Relaxed crystal structures

Rb3LuNb2O8 (P-3m1), relaxed in r2SCAN:
{"group": "P-3m1", "cell": {"a": 6.139, "c": 7.873}, "sites": [["Rb", "1a", 0, 0, 0], ["Rb", "2d", "1/3", "2/3", 0.3164], ["Lu", "1b", 0, 0, 0.5], ["Nb", "2d", "1/3", "2/3", 0.7514], ["O", "2d", "1/3", "2/3", 0.9786], ["O", "6i", 0.1686, 0.8314, 0.667]]}

CsMgNbO4 (F-43m), relaxed in r2SCAN:
{"group": "F-43m", "cell": {"a": 8.673}, "sites": [["Nb", "4a", 0, 0, 0], ["Mg", "4c", 0.25, 0.25, 0.25], ["Cs", "4b", 0.5, 0.5, 0.5], ["O", "16e", 0.1225, 0.1225, 0.1225]]}

CsRb2LuNb2O8 (P-3m1), relaxed in r2SCAN:
{"group": "P-3m1", "cell": {"a": 6.17, "c": 8.008}, "sites": [["Cs", "1a", 0, 0, 0], ["Rb", "2d", "1/3", "2/3", 0.3057], ["Lu", "1b", 0, 0, 0.5], ["Nb", "2d", "1/3", "2/3", 0.7429], ["O", "2d", "1/3", "2/3", 0.9667], ["O", "6i", 0.1691, 0.8309, 0.6615]]}

Cs3ScNb2O8 (P-3m1), relaxed in r2SCAN:
{"group": "P-3m1", "cell": {"a": 6.129, "c": 8.369}, "sites": [["Cs", "1a", 0, 0, 0], ["Cs", "2d", "1/3", "2/3", 0.2688], ["Sc", "1b", 0, 0, 0.5], ["Nb", "2d", "1/3", "2/3", 0.7123], ["O", "2d", "1/3", "2/3", 0.9271], ["O", "6i", 0.1654, 0.8346, 0.6445]]}

RbBeNbO4 (P31c), relaxed in r2SCAN:
{"group": "P31c", "cell": {"a": 5.365, "c": 9.157}, "sites": [["Rb", "2a", 0, 0, 0.255], ["Nb", "2b", "1/3", "2/3", 0.0364], ["Be", "2b", "1/3", "2/3", 0.417], ["O", "2b", "1/3", "2/3", 0.2379], ["O", "6c", 0.4045, 0.3817, -0.0268]]}

CsK2YNb2O8 (P-3), relaxed in r2SCAN:
{"group": "P-3", "cell": {"a": 6.16, "c": 7.841}, "sites": [["Cs", "1a", 0, 0, 0], ["K", "2d", "1/3", "2/3", 0.3149], ["Y", "1b", 0, 0, 0.5], ["Nb", "2d", "1/3", "2/3", 0.7562], ["O", "2d", "1/3", "2/3", 0.9852], ["O", "6g", 0.1997, 0.8575, 0.6688]]}

K2BaCaNb2O8 (P-3m1), relaxed in r2SCAN:
{"group": "P-3m1", "cell": {"a": 6.046, "c": 7.604}, "sites": [["K", "2d", "1/3", "2/3", 0.352], ["Ba", "1a", 0, 0, 0], ["Ca", "1b", 0, 0, 0.5], ["Nb", "2d", "1/3", "2/3", 0.788], ["O", "2d", "1/3", "2/3", 0.0266], ["O", "6i", 0.1676, 0.8324, 0.7008]]}

CsK2LuNb2O8 (P-3), relaxed in r2SCAN:
{"group": "P-3", "cell": {"a": 6.112, "c": 7.8}, "sites": [["Cs", "1a", 0, 0, 0], ["K", "2d", "1/3", "2/3", 0.3167], ["Lu", "1b", 0, 0, 0.5], ["Nb", "2d", "1/3", "2/3", 0.7546], ["O", "2d", "1/3", "2/3", 0.9848], ["O", "6g", 0.1821, 0.8433, 0.666]]}

CsRb2YNb2O8 (P-3m1), relaxed in r2SCAN:
{"group": "P-3m1", "cell": {"a": 6.222, "c": 8.035}, "sites": [["Cs", "1a", 0, 0, 0], ["Rb", "2d", "1/3", "2/3", 0.3076], ["Y", "1b", 0, 0, 0.5], ["Nb", "2d", "1/3", "2/3", 0.7471], ["O", "2d", "1/3", "2/3", 0.9702], ["O", "6i", 0.1707, 0.8293, 0.6653]]}

CsK2YNb2O8 (P-3m1), relaxed in r2SCAN:
{"group": "P-3m1", "cell": {"a": 6.17, "c": 7.83}, "sites": [["Cs", "1a", 0, 0, 0], ["K", "2d", "1/3", "2/3", 0.3172], ["Y", "1b", 0, 0, 0.5], ["Nb", "2d", "1/3", "2/3", 0.7583], ["O", "2d", "1/3", "2/3", 0.9877], ["O", "6i", 0.171, 0.829, 0.6696]]}

CsK2YNb2O8 (P3m1), relaxed in r2SCAN:
{"group": "P3m1", "cell": {"a": 6.205, "c": 7.893}, "sites": [["K", "1a", 0, 0, 0], ["Y", "1a", 0, 0, 0.512], ["Cs", "1b", "1/3", "2/3", 0.3304], ["K", "1c", "2/3", "1/3", 0.7011], ["Nb", "1b", "1/3", "2/3", 0.7641], ["Nb", "1c", "2/3", "1/3", 0.2545], ["O", "1b", "1/3", "2/3", 0.9891], ["O", "1c", "2/3", "1/3", 0.0268], ["O", "3d", 0.1684, 0.8316, 0.6855], ["O", "3d", 0.829, 0.171, 0.3412]]}
